Relaxed structures from a DFT study of these cases:
- a 2-atom Ir cluster on bare IrO2(110)
- a single Ir adatom on bare IrO2(110)
- a 3-atom Ir cluster on bare IrO2(110)
- a 4-atom Ir cluster on bare IrO2(110)
- a 5-atom Ir cluster on bare IrO2(110)
- a 6-atom Ir cluster on bare IrO2(110)

They can include metastable forms and reference structures, such as a clean host or a free molecule. Learned potentials proposed many of the starting structures, and made any amorphous part.

A clean slab (36 Ir and 72 O atoms), relaxed in r2SCAN+rVV10 with the first 36 atoms held:
108
Lattice="11.395 0 0 -4.3741 10.5221 0 0 0 27.2" pbc="T T F"
O 0 0 2
O 8.767 1.754 2
O 6.139 3.507 2
O 3.51 5.261 2
O 0.882 7.015 2
O -1.746 8.768 2
O 2.398 0.748 3.21
Ir 4.383 0.877 3.21
Ir 10.081 0.877 3.21
O 6.369 1.006 3.21
O -0.23 2.501 3.21
Ir 1.755 2.631 3.21
Ir 7.453 2.631 3.21
O 3.741 2.76 3.21
O 8.537 4.255 3.21
Ir -0.873 4.384 3.21
Ir 4.825 4.384 3.21
O 1.113 4.514 3.21
O 5.908 6.008 3.21
Ir 2.196 6.138 3.21
Ir 7.894 6.138 3.21
O -1.516 6.267 3.21
O 3.28 7.762 3.21
Ir -0.432 7.891 3.21
Ir 5.266 7.891 3.21
O 7.251 8.021 3.21
O 0.652 9.516 3.21
Ir -3.06 9.645 3.21
Ir 2.638 9.645 3.21
O 4.623 9.775 3.21
O 0 0 4.419
O 8.767 1.754 4.419
O 6.139 3.507 4.419
O 3.51 5.261 4.419
O 0.882 7.015 4.419
O -1.746 8.768 4.419
O 4.236 0.655 5.123
O 1.607 2.409 5.123
O -1.021 4.163 5.123
O 7.746 5.917 5.123
O 5.118 7.67 5.123
O 2.49 9.424 5.123
O 6.737 1.558 6.271
Ir 3.025 1.687 6.339
O 4.109 3.311 6.271
Ir 0.396 3.44 6.339
O 1.48 5.065 6.271
Ir 9.163 5.194 6.339
O -1.148 6.819 6.271
Ir 6.535 6.947 6.339
O 7.619 8.572 6.271
Ir 3.907 8.701 6.339
O 4.991 10.326 6.271
Ir 1.278 10.455 6.339
O 1.94 0.061 6.449
Ir 8.721 1.684 6.368
O -0.688 1.815 6.449
Ir 6.093 3.438 6.368
O 8.079 3.568 6.449
Ir 3.464 5.192 6.368
O 5.45 5.322 6.449
Ir 0.836 6.946 6.368
O 2.822 7.076 6.449
Ir -1.792 8.699 6.368
O 0.194 8.829 6.449
Ir 6.975 10.453 6.368
O 4.445 0.97 7.556
O 1.817 2.723 7.556
O -0.811 4.477 7.556
O 7.956 6.231 7.556
O 5.328 7.984 7.556
O 2.699 9.738 7.556
O 8.662 1.597 8.32
O 6.034 3.351 8.32
O 3.406 5.105 8.32
O 0.778 6.858 8.32
O -1.85 8.612 8.32
O 6.917 10.366 8.32
O 2.289 0.584 9.509
Ir 4.27 0.707 9.455
Ir 9.969 0.709 9.549
O -0.34 2.337 9.509
Ir 1.642 2.461 9.455
Ir 7.34 2.462 9.549
O 8.427 4.091 9.509
Ir -0.986 4.215 9.455
Ir 4.712 4.216 9.549
O 5.799 5.844 9.509
Ir 2.084 5.97 9.549
Ir 7.781 5.968 9.455
O 3.171 7.598 9.509
Ir -0.544 7.723 9.549
Ir 5.152 7.722 9.455
O 0.543 9.352 9.509
Ir -3.172 9.477 9.549
Ir 2.524 9.476 9.455
O 6.257 0.839 9.598
O 3.629 2.592 9.598
O 1.001 4.346 9.598
O -1.627 6.1 9.598
O 7.139 7.853 9.598
O 4.511 9.607 9.598
O 8.672 1.611 10.711
O 6.043 3.365 10.711
O 3.415 5.118 10.711
O 0.787 6.872 10.711
O -1.841 8.626 10.711
O 6.926 10.379 10.711

A slab (37 Ir and 72 O atoms, net moment 1.3 μB), relaxed in r2SCAN+rVV10 with the first 36 atoms held:
109
Lattice="11.395 0 0 -4.3741 10.5221 0 0 0 27.2" pbc="T T F"
O 0 0 2
O 8.767 1.754 2
O 6.139 3.507 2
O 3.51 5.261 2
O 0.882 7.015 2
O -1.746 8.768 2
O 2.398 0.748 3.21
Ir 4.383 0.877 3.21
Ir 10.081 0.877 3.21
O 6.369 1.006 3.21
O -0.23 2.501 3.21
Ir 1.755 2.63 3.21
Ir 7.453 2.63 3.21
O 3.741 2.76 3.21
O 8.536 4.255 3.21
Ir -0.873 4.384 3.21
Ir 4.824 4.384 3.21
O 1.112 4.514 3.21
O 5.908 6.008 3.21
Ir 2.196 6.138 3.21
Ir 7.894 6.138 3.21
O -1.516 6.267 3.21
O 3.28 7.762 3.21
Ir -0.432 7.892 3.21
Ir 5.266 7.892 3.21
O 7.251 8.021 3.21
O 0.652 9.516 3.21
Ir -3.06 9.645 3.21
Ir 2.638 9.645 3.21
O 4.623 9.775 3.21
O 0 0 4.419
O 8.767 1.754 4.419
O 6.139 3.507 4.419
O 3.51 5.261 4.419
O 0.882 7.015 4.419
O -1.746 8.768 4.419
O 4.527 1.076 5.125
O 1.88 2.807 5.125
O -0.738 4.588 5.121
O 8.009 6.321 5.125
O 5.394 8.1 5.125
O 2.773 9.848 5.128
Ir 5.746 0.066 6.349
O 2.032 0.192 6.269
Ir 3.117 1.815 6.338
O -0.602 1.951 6.275
Ir 0.474 3.573 6.338
O 8.171 3.701 6.275
Ir -2.139 5.317 6.339
O 5.536 5.458 6.271
Ir 6.618 7.083 6.338
O 2.909 7.214 6.279
Ir 3.993 8.838 6.35
O 0.288 8.963 6.28
Ir 0.047 0.07 6.368
Ir 8.813 1.823 6.371
O 4.198 3.447 6.446
Ir 6.185 3.578 6.369
O 1.567 5.198 6.429
Ir 3.553 5.333 6.362
O -1.058 6.95 6.428
Ir 0.928 7.084 6.374
O 7.709 8.707 6.446
Ir -1.696 8.836 6.362
O 6.828 1.694 6.452
O 5.081 10.462 6.451
O 1.698 2.536 7.544
O 7.829 6.051 7.544
O 4.338 0.803 7.566
O -0.897 4.346 7.558
O 5.214 7.821 7.566
O 2.588 9.572 7.581
O 0.101 0.17 8.32
O 8.871 1.912 8.327
O 6.254 3.668 8.32
O 3.655 5.451 8.307
O 0.999 7.194 8.341
O -1.626 8.975 8.306
O 1.254 4.653 9.32
O -1.444 6.452 9.308
Ir 1.863 2.779 9.434
Ir 7.986 6.297 9.433
Ir 4.492 1.027 9.471
O 6.473 1.16 9.52
O 3.846 2.905 9.477
Ir 2.327 6.257 9.536
Ir -0.374 8.059 9.537
Ir 5.359 8.052 9.471
O 7.341 8.175 9.479
Ir -2.97 9.805 9.548
Ir 2.739 9.801 9.493
O 4.722 9.932 9.517
O 2.503 0.9 9.641
Ir 10.183 1.041 9.56
O -0.119 2.672 9.645
Ir 7.563 2.789 9.559
O 8.649 4.427 9.643
Ir 4.936 4.53 9.551
Ir -0.748 4.58 9.593
O 6.005 6.166 9.644
O 3.377 7.918 9.693
O 0.756 9.668 9.694
O 0.072 0.112 10.716
O 8.852 1.883 10.728
O 6.214 3.618 10.718
O 3.569 5.334 10.707
O -1.704 8.852 10.707
O 0.834 6.941 10.83
Ir -0.124 5.518 11.66

A slab (37 Ir and 72 O atoms, net moment 0.1 μB), relaxed in r2SCAN+rVV10 with the first 36 atoms held:
109
Lattice="11.395 0 0 -4.3741 10.5221 0 0 0 27.2" pbc="T T F"
O 0 0 2
O 8.767 1.754 2
O 6.139 3.507 2
O 3.51 5.261 2
O 0.882 7.015 2
O -1.746 8.768 2
O 2.398 0.748 3.21
Ir 4.383 0.877 3.21
Ir 10.081 0.877 3.21
O 6.369 1.006 3.21
O -0.23 2.501 3.21
Ir 1.755 2.63 3.21
Ir 7.453 2.63 3.21
O 3.741 2.76 3.21
O 8.536 4.255 3.21
Ir -0.873 4.384 3.21
Ir 4.824 4.384 3.21
O 1.112 4.514 3.21
O 5.908 6.008 3.21
Ir 2.196 6.138 3.21
Ir 7.894 6.138 3.21
O -1.516 6.267 3.21
O 3.28 7.762 3.21
Ir -0.432 7.892 3.21
Ir 5.266 7.892 3.21
O 7.251 8.021 3.21
O 0.652 9.516 3.21
Ir -3.06 9.645 3.21
Ir 2.638 9.645 3.21
O 4.623 9.775 3.21
O 0 0 4.419
O 8.767 1.754 4.419
O 6.139 3.507 4.419
O 3.51 5.261 4.419
O 0.882 7.015 4.419
O -1.746 8.768 4.419
O 4.539 1.111 5.128
O 1.916 2.855 5.125
O -0.733 4.587 5.126
O 8.056 6.38 5.121
O 5.399 8.099 5.126
O 2.783 9.88 5.125
O 2.043 0.208 6.272
O -0.587 1.959 6.262
Ir 0.498 3.583 6.338
O 8.175 3.72 6.266
Ir -2.146 5.341 6.34
O 5.553 5.469 6.266
Ir 6.638 7.083 6.34
O 2.917 7.225 6.262
Ir 3.999 8.85 6.338
O 0.29 8.981 6.272
Ir 0.059 0.08 6.361
Ir 5.748 0.083 6.35
Ir 3.127 1.832 6.35
Ir 8.823 1.838 6.368
Ir 6.194 3.59 6.37
Ir 3.566 5.345 6.368
O -1.052 6.964 6.437
Ir 0.934 7.1 6.361
O 7.717 8.717 6.437
Ir -1.691 8.85 6.374
O 6.837 1.707 6.459
O 4.208 3.461 6.459
O 1.578 5.213 6.453
O 5.09 10.473 6.453
O -0.93 4.287 7.547
O 5.198 7.802 7.547
O 4.337 0.806 7.583
O 1.709 2.556 7.567
O 7.879 6.116 7.563
O 2.586 9.574 7.567
O 0.134 0.229 8.304
O 8.886 1.948 8.318
O 6.263 3.694 8.326
O 3.644 5.446 8.318
O 1.043 7.227 8.304
O -1.611 8.971 8.34
O -1.356 6.434 9.313
O 7.343 8.233 9.313
Ir -0.745 4.56 9.433
Ir 5.379 8.078 9.433
Ir 4.506 1.06 9.493
Ir 10.191 1.065 9.546
O 6.488 1.191 9.513
Ir 1.885 2.809 9.468
O 3.865 2.941 9.513
O 1.239 4.686 9.471
Ir 2.328 6.311 9.546
Ir -0.281 8.037 9.535
Ir -2.983 9.84 9.535
Ir 2.752 9.834 9.468
O 4.734 9.957 9.471
O -0.105 2.68 9.638
Ir 7.575 2.822 9.558
O 8.668 4.454 9.642
Ir 4.955 4.571 9.558
O 6.042 6.206 9.642
Ir 8.042 6.36 9.598
O 3.397 7.946 9.638
O 2.521 0.926 9.687
O 0.77 9.698 9.687
O 0.066 0.115 10.706
O 8.861 1.897 10.716
O 6.245 3.667 10.728
O 3.607 5.403 10.716
O 0.963 7.12 10.706
O -1.771 8.731 10.832
Ir -2.724 7.303 11.663

A clean slab (36 Ir and 72 O atoms), relaxed in RPBE with the first 36 atoms held:
108
Lattice="11.395 0 0 -4.3741 10.5221 0 0 0 27.2" pbc="T T F"
O 0 0 2
O 8.767 1.754 2
O 6.139 3.507 2
O 3.51 5.261 2
O 0.882 7.015 2
O -1.746 8.768 2
O 2.398 0.748 3.21
Ir 4.383 0.877 3.21
Ir 10.081 0.877 3.21
O 6.369 1.006 3.21
O -0.23 2.501 3.21
Ir 1.755 2.631 3.21
Ir 7.453 2.631 3.21
O 3.741 2.76 3.21
O 8.537 4.255 3.21
Ir -0.873 4.384 3.21
Ir 4.825 4.384 3.21
O 1.113 4.514 3.21
O 5.908 6.008 3.21
Ir 2.196 6.138 3.21
Ir 7.894 6.138 3.21
O -1.516 6.267 3.21
O 3.28 7.762 3.21
Ir -0.432 7.891 3.21
Ir 5.266 7.891 3.21
O 7.251 8.021 3.21
O 0.652 9.516 3.21
Ir -3.06 9.645 3.21
Ir 2.638 9.645 3.21
O 4.623 9.775 3.21
O 0 0 4.419
O 8.767 1.754 4.419
O 6.139 3.507 4.419
O 3.51 5.261 4.419
O 0.882 7.015 4.419
O -1.746 8.768 4.419
O 4.244 0.667 5.179
O 1.616 2.421 5.179
O -1.013 4.175 5.179
O 7.754 5.929 5.179
O 5.126 7.682 5.179
O 2.498 9.436 5.179
O 6.745 1.571 6.343
O 4.117 3.324 6.343
O 1.489 5.078 6.343
O -1.139 6.832 6.343
O 7.628 8.585 6.343
O 5 10.339 6.343
Ir 3.035 1.702 6.427
Ir 8.731 1.7 6.439
Ir 0.407 3.456 6.427
Ir 6.103 3.454 6.439
Ir 3.475 5.208 6.439
Ir 9.173 5.209 6.427
Ir 0.847 6.962 6.439
Ir 6.545 6.963 6.427
Ir -1.781 8.715 6.439
Ir 3.917 8.717 6.427
Ir 1.289 10.47 6.427
Ir 6.985 10.469 6.439
O 1.952 0.078 6.526
O -0.677 1.832 6.526
O 8.09 3.586 6.526
O 5.462 5.339 6.526
O 2.834 7.093 6.526
O 0.206 8.847 6.526
O 4.448 0.974 7.685
O 1.82 2.727 7.685
O -0.808 4.481 7.685
O 7.959 6.235 7.685
O 5.33 7.988 7.685
O 2.702 9.742 7.685
O 8.688 1.636 8.446
O 6.06 3.389 8.446
O 3.432 5.143 8.446
O 0.804 6.897 8.446
O -1.825 8.65 8.446
O 6.942 10.404 8.446
Ir 4.298 0.749 9.637
Ir 1.67 2.502 9.637
Ir -0.958 4.256 9.637
Ir 7.808 6.01 9.637
Ir 5.18 7.763 9.637
Ir 2.552 9.517 9.637
O 2.318 0.627 9.721
Ir 9.996 0.75 9.728
O -0.311 2.381 9.721
Ir 7.368 2.504 9.728
O 8.456 4.134 9.721
Ir 4.74 4.257 9.728
O 5.828 5.888 9.721
Ir 2.112 6.011 9.728
O 3.2 7.642 9.721
Ir -0.516 7.765 9.728
O 0.572 9.395 9.721
Ir -3.145 9.518 9.728
O 6.282 0.876 9.807
O 3.654 2.63 9.807
O 1.026 4.383 9.807
O -1.603 6.137 9.807
O 7.164 7.891 9.807
O 4.536 9.645 9.807
O 8.7 1.654 10.922
O 6.072 3.407 10.922
O 3.444 5.161 10.922
O 0.816 6.915 10.922
O -1.813 8.668 10.922
O 6.954 10.422 10.922

A slab (37 Ir and 72 O atoms, net moment 1.2 μB), relaxed in RPBE with the first 36 atoms held:
109
Lattice="11.395 0 0 -4.3741 10.5221 0 0 0 27.2" pbc="T T F"
O 0 0 2
O 8.767 1.754 2
O 6.139 3.507 2
O 3.51 5.261 2
O 0.882 7.015 2
O -1.746 8.768 2
O 2.398 0.748 3.21
Ir 4.383 0.877 3.21
Ir 10.081 0.877 3.21
O 6.369 1.006 3.21
O -0.23 2.501 3.21
Ir 1.755 2.63 3.21
Ir 7.453 2.63 3.21
O 3.741 2.76 3.21
O 8.536 4.255 3.21
Ir -0.873 4.384 3.21
Ir 4.824 4.384 3.21
O 1.112 4.514 3.21
O 5.908 6.008 3.21
Ir 2.196 6.138 3.21
Ir 7.894 6.138 3.21
O -1.516 6.267 3.21
O 3.28 7.762 3.21
Ir -0.432 7.892 3.21
Ir 5.266 7.892 3.21
O 7.251 8.021 3.21
O 0.652 9.516 3.21
Ir -3.06 9.645 3.21
Ir 2.638 9.645 3.21
O 4.623 9.775 3.21
O 0 0 4.419
O 8.767 1.754 4.419
O 6.139 3.507 4.419
O 3.51 5.261 4.419
O 0.882 7.015 4.419
O -1.746 8.768 4.419
O 4.533 1.102 5.184
O 1.911 2.85 5.18
O -0.729 4.595 5.181
O 8.051 6.374 5.175
O 5.404 8.106 5.181
O 2.78 9.873 5.18
O 2.034 0.193 6.339
O -0.597 1.944 6.327
O 8.164 3.704 6.331
O 5.543 5.453 6.33
O 2.907 7.21 6.327
O 0.28 8.967 6.338
Ir 0.048 0.062 6.429
Ir 5.736 0.066 6.436
Ir 3.115 1.815 6.436
Ir 8.811 1.819 6.436
Ir 0.487 3.565 6.424
Ir 6.182 3.572 6.439
Ir -2.159 5.324 6.425
Ir 3.554 5.327 6.436
Ir 0.922 7.083 6.429
Ir 6.627 7.065 6.425
Ir -1.703 8.833 6.443
Ir 3.987 8.833 6.424
O 6.824 1.688 6.536
O 4.195 3.442 6.537
O 1.565 5.195 6.531
O -1.065 6.947 6.516
O 7.705 8.698 6.516
O 5.078 10.454 6.531
O 4.326 0.791 7.706
O 1.701 2.541 7.691
O -0.943 4.269 7.667
O 7.867 6.098 7.685
O 5.186 7.783 7.667
O 2.576 9.561 7.691
O 0.111 0.185 8.428
O 8.859 1.906 8.442
O 6.234 3.65 8.449
O 3.616 5.404 8.442
O 1.011 7.189 8.427
O -1.633 8.938 8.464
O -1.393 6.385 9.505
O 7.312 8.18 9.505
Ir 1.853 2.758 9.647
Ir -0.778 4.509 9.602
Ir 5.344 8.027 9.602
Ir 2.718 9.784 9.647
Ir 4.473 1.011 9.673
Ir 10.16 1.014 9.719
O 6.455 1.141 9.712
Ir 7.543 2.774 9.729
O 3.833 2.891 9.712
Ir 4.923 4.523 9.729
O 1.202 4.635 9.668
Ir 2.293 6.263 9.719
Ir -0.315 7.991 9.708
Ir -3.012 9.791 9.708
O 4.701 9.904 9.668
O -0.134 2.635 9.846
O 8.637 4.41 9.842
O 6.014 6.161 9.842
Ir 8.011 6.313 9.792
O 3.367 7.902 9.846
O 2.491 0.879 9.905
O 0.738 9.653 9.905
O 0.034 0.065 10.912
O 8.826 1.842 10.919
O 6.209 3.612 10.932
O 3.569 5.349 10.919
O 0.93 7.071 10.912
O -1.81 8.671 11.047
Ir -2.759 7.248 11.918

A clean slab (36 Ir and 72 O atoms), relaxed in PBEsol with the first 36 atoms held:
108
Lattice="11.395 0 0 -4.3741 10.5221 0 0 0 27.2" pbc="T T F"
O 0 0 2
O 8.767 1.754 2
O 6.139 3.507 2
O 3.51 5.261 2
O 0.882 7.015 2
O -1.746 8.768 2
O 2.398 0.748 3.21
Ir 4.383 0.877 3.21
Ir 10.081 0.877 3.21
O 6.369 1.006 3.21
O -0.23 2.501 3.21
Ir 1.755 2.631 3.21
Ir 7.453 2.631 3.21
O 3.741 2.76 3.21
O 8.537 4.255 3.21
Ir -0.873 4.384 3.21
Ir 4.825 4.384 3.21
O 1.113 4.514 3.21
O 5.908 6.008 3.21
Ir 2.196 6.138 3.21
Ir 7.894 6.138 3.21
O -1.516 6.267 3.21
O 3.28 7.762 3.21
Ir -0.432 7.891 3.21
Ir 5.266 7.891 3.21
O 7.251 8.021 3.21
O 0.652 9.516 3.21
Ir -3.06 9.645 3.21
Ir 2.638 9.645 3.21
O 4.623 9.775 3.21
O 0 0 4.419
O 8.767 1.754 4.419
O 6.139 3.507 4.419
O 3.51 5.261 4.419
O 0.882 7.015 4.419
O -1.746 8.768 4.419
O 4.229 0.646 5.135
O 1.601 2.399 5.135
O -1.027 4.153 5.135
O 7.74 5.907 5.135
O 5.111 7.66 5.135
O 2.483 9.414 5.135
O 6.737 1.558 6.27
Ir 3.023 1.685 6.342
O 4.109 3.311 6.27
Ir 0.395 3.438 6.342
O 1.48 5.065 6.27
Ir 9.162 5.192 6.342
O -1.148 6.819 6.27
Ir 6.534 6.946 6.342
O 7.619 8.572 6.27
Ir 3.906 8.7 6.342
O 4.991 10.326 6.27
Ir 1.277 10.453 6.342
Ir 8.72 1.684 6.37
Ir 6.092 3.437 6.37
Ir 3.464 5.191 6.37
Ir 0.836 6.945 6.37
Ir -1.793 8.698 6.37
Ir 6.974 10.452 6.37
O 1.938 0.059 6.457
O -0.69 1.812 6.457
O 8.077 3.566 6.457
O 5.449 5.32 6.457
O 2.821 7.073 6.457
O 0.192 8.827 6.457
O 4.441 0.964 7.554
O 1.813 2.717 7.554
O -0.815 4.471 7.554
O 7.952 6.225 7.554
O 5.324 7.978 7.554
O 2.695 9.732 7.554
O 8.667 1.605 8.324
O 6.039 3.358 8.324
O 3.411 5.112 8.324
O 0.783 6.866 8.324
O -1.845 8.619 8.324
O 6.921 10.373 8.324
O 2.292 0.589 9.55
Ir 4.269 0.706 9.464
O -0.336 2.343 9.55
Ir 1.641 2.459 9.464
O 8.431 4.096 9.55
Ir -0.987 4.213 9.464
O 5.803 5.85 9.55
Ir 7.78 5.967 9.464
O 3.174 7.604 9.55
Ir 5.152 7.72 9.464
O 0.546 9.357 9.55
Ir 2.523 9.474 9.464
Ir 9.968 0.707 9.552
O 6.252 0.831 9.613
Ir 7.34 2.461 9.552
O 3.624 2.585 9.613
Ir 4.712 4.215 9.552
O 0.996 4.339 9.613
Ir 2.083 5.968 9.552
O -1.632 6.092 9.613
Ir -0.545 7.722 9.552
O 7.134 7.846 9.613
Ir -3.173 9.476 9.552
O 4.506 9.6 9.613
O 8.666 1.602 10.709
O 6.038 3.356 10.709
O 3.409 5.11 10.709
O 0.781 6.863 10.709
O -1.847 8.617 10.709
O 6.92 10.371 10.709

A slab (37 Ir and 72 O atoms, net moment 0.9 μB), relaxed in PBEsol with the first 36 atoms held:
109
Lattice="11.395 0 0 -4.3741 10.5221 0 0 0 27.2" pbc="T T F"
O 0 0 2
O 8.767 1.754 2
O 6.139 3.507 2
O 3.51 5.261 2
O 0.882 7.015 2
O -1.746 8.768 2
O 2.398 0.748 3.21
Ir 4.383 0.877 3.21
Ir 10.081 0.877 3.21
O 6.369 1.006 3.21
O -0.23 2.501 3.21
Ir 1.755 2.63 3.21
Ir 7.453 2.63 3.21
O 3.741 2.76 3.21
O 8.536 4.255 3.21
Ir -0.873 4.384 3.21
Ir 4.824 4.384 3.21
O 1.112 4.514 3.21
O 5.908 6.008 3.21
Ir 2.196 6.138 3.21
Ir 7.894 6.138 3.21
O -1.516 6.267 3.21
O 3.28 7.762 3.21
Ir -0.432 7.892 3.21
Ir 5.266 7.892 3.21
O 7.251 8.021 3.21
O 0.652 9.516 3.21
Ir -3.06 9.645 3.21
Ir 2.638 9.645 3.21
O 4.623 9.775 3.21
O 0 0 4.419
O 8.767 1.754 4.419
O 6.139 3.507 4.419
O 3.51 5.261 4.419
O 0.882 7.015 4.419
O -1.746 8.768 4.419
O 4.541 1.113 5.139
O 1.917 2.86 5.136
O -0.728 4.599 5.138
O 8.057 6.383 5.132
O 5.408 8.108 5.138
O 2.787 9.883 5.136
Ir 5.741 0.073 6.349
O 2.036 0.197 6.273
Ir 3.119 1.822 6.349
O -0.595 1.948 6.264
Ir 0.491 3.573 6.34
O 8.165 3.707 6.269
Ir -2.151 5.33 6.34
O 5.545 5.456 6.269
Ir 6.63 7.074 6.34
O 2.909 7.213 6.264
Ir 3.993 8.84 6.34
O 0.282 8.97 6.273
Ir 0.052 0.07 6.362
Ir 8.815 1.826 6.369
Ir 6.185 3.578 6.371
Ir 3.559 5.334 6.369
O -1.057 6.957 6.438
Ir 0.927 7.089 6.362
O 7.712 8.71 6.438
Ir -1.698 8.84 6.373
O 6.83 1.697 6.461
O 4.201 3.451 6.461
O 1.572 5.204 6.456
O 5.084 10.464 6.456
O -0.942 4.27 7.539
O 5.186 7.784 7.539
O 4.329 0.796 7.573
O 1.7 2.542 7.56
O 7.875 6.11 7.56
O 2.577 9.56 7.56
O 0.117 0.2 8.308
O 8.866 1.917 8.322
O 6.242 3.662 8.327
O 3.623 5.415 8.322
O 1.022 7.199 8.308
O -1.629 8.945 8.339
O -1.372 6.397 9.342
O 7.315 8.204 9.343
Ir -0.76 4.53 9.438
Ir 5.357 8.052 9.438
Ir 4.487 1.033 9.495
Ir 10.174 1.037 9.547
Ir 1.868 2.78 9.476
O 1.216 4.651 9.515
Ir 2.308 6.286 9.547
Ir -0.302 8.012 9.535
Ir -2.998 9.812 9.535
Ir 2.732 9.806 9.476
O 4.71 9.923 9.515
O 6.466 1.158 9.552
O -0.118 2.658 9.646
Ir 7.557 2.796 9.556
O 3.844 2.908 9.552
O 8.65 4.437 9.636
Ir 4.937 4.544 9.556
O 6.032 6.184 9.636
Ir 8.021 6.329 9.586
O 3.382 7.926 9.646
O 2.507 0.902 9.695
O 0.752 9.676 9.695
O 0.053 0.097 10.704
O 8.848 1.877 10.709
O 6.231 3.646 10.72
O 3.593 5.384 10.709
O 0.951 7.101 10.704
O -1.803 8.684 10.803
Ir -2.74 7.28 11.659

A slab (38 Ir and 72 O atoms, net moment 1.5 μB), relaxed in r2SCAN+rVV10 with the first 36 atoms held:
110
Lattice="11.395 0 0 -4.3741 10.5221 0 0 0 27.2" pbc="T T F"
O 0 0 2
O 8.767 1.754 2
O 6.139 3.507 2
O 3.51 5.261 2
O 0.882 7.015 2
O -1.746 8.768 2
O 2.398 0.748 3.21
Ir 4.383 0.877 3.21
Ir 10.081 0.877 3.21
O 6.369 1.006 3.21
O -0.23 2.501 3.21
Ir 1.755 2.63 3.21
Ir 7.453 2.63 3.21
O 3.741 2.76 3.21
O 8.536 4.255 3.21
Ir -0.873 4.384 3.21
Ir 4.824 4.384 3.21
O 1.112 4.514 3.21
O 5.908 6.008 3.21
Ir 2.196 6.138 3.21
Ir 7.894 6.138 3.21
O -1.516 6.267 3.21
O 3.28 7.762 3.21
Ir -0.432 7.892 3.21
Ir 5.266 7.892 3.21
O 7.251 8.021 3.21
O 0.652 9.516 3.21
Ir -3.06 9.645 3.21
Ir 2.638 9.645 3.21
O 4.623 9.775 3.21
O 0 0 4.419
O 8.767 1.754 4.419
O 6.139 3.507 4.419
O 3.51 5.261 4.419
O 0.882 7.015 4.419
O -1.746 8.768 4.419
O 4.268 0.68 5.124
O 1.626 2.433 5.122
O -1.005 4.191 5.122
O 7.756 5.956 5.124
O 5.111 7.672 5.127
O 2.495 9.417 5.127
O 6.739 1.546 6.267
Ir 3.027 1.689 6.33
O 4.11 3.306 6.265
Ir 0.399 3.444 6.337
O 1.478 5.061 6.269
Ir 9.164 5.197 6.331
O -1.153 6.817 6.266
Ir 6.524 6.944 6.344
O 7.608 8.57 6.268
O 4.985 10.317 6.277
Ir 1.28 10.443 6.343
O 1.938 0.06 6.435
Ir 8.718 1.678 6.362
O -0.69 1.811 6.398
Ir 6.094 3.427 6.364
O 8.079 3.566 6.435
Ir 3.462 5.184 6.367
Ir 0.83 6.941 6.368
Ir -1.803 8.695 6.365
Ir 3.902 8.693 6.351
Ir 6.97 10.448 6.362
O 5.449 5.313 6.453
O 2.816 7.067 6.455
O 0.187 8.825 6.453
O 1.806 2.666 7.539
O -0.861 4.444 7.541
O 4.444 0.961 7.552
O 7.947 6.223 7.553
O 5.309 7.959 7.578
O 2.683 9.71 7.577
O 8.604 1.555 8.311
O 5.996 3.303 8.317
O 3.394 5.083 8.32
O 0.763 6.839 8.321
O -1.881 8.557 8.319
O 6.902 10.297 8.312
O -0.342 2.33 9.054
O 2.313 0.569 9.454
Ir 4.283 0.714 9.451
Ir 9.966 0.705 9.477
Ir 1.61 2.449 9.521
O 8.405 4.106 9.455
Ir -0.984 4.178 9.523
O 5.8 5.844 9.487
Ir 2.082 5.966 9.547
Ir 7.784 5.982 9.453
O 3.165 7.588 9.5
Ir 5.148 7.723 9.486
O 0.543 9.352 9.487
Ir 2.528 9.471 9.486
Ir 7.316 2.501 9.553
Ir 4.702 4.218 9.557
O 0.996 4.338 9.588
Ir -0.538 7.714 9.558
Ir -3.128 9.47 9.554
O 6.262 0.838 9.681
O 3.615 2.588 9.673
O -1.625 6.084 9.678
O 7.138 7.857 9.684
O 4.503 9.593 9.742
O 6.063 3.409 10.727
O 3.416 5.132 10.717
O 0.801 6.878 10.718
O -1.806 8.663 10.728
O 11.36 0.029 10.824
O 8.803 1.73 10.821
Ir 0.655 1.643 11.629
Ir 10.039 2.971 11.627
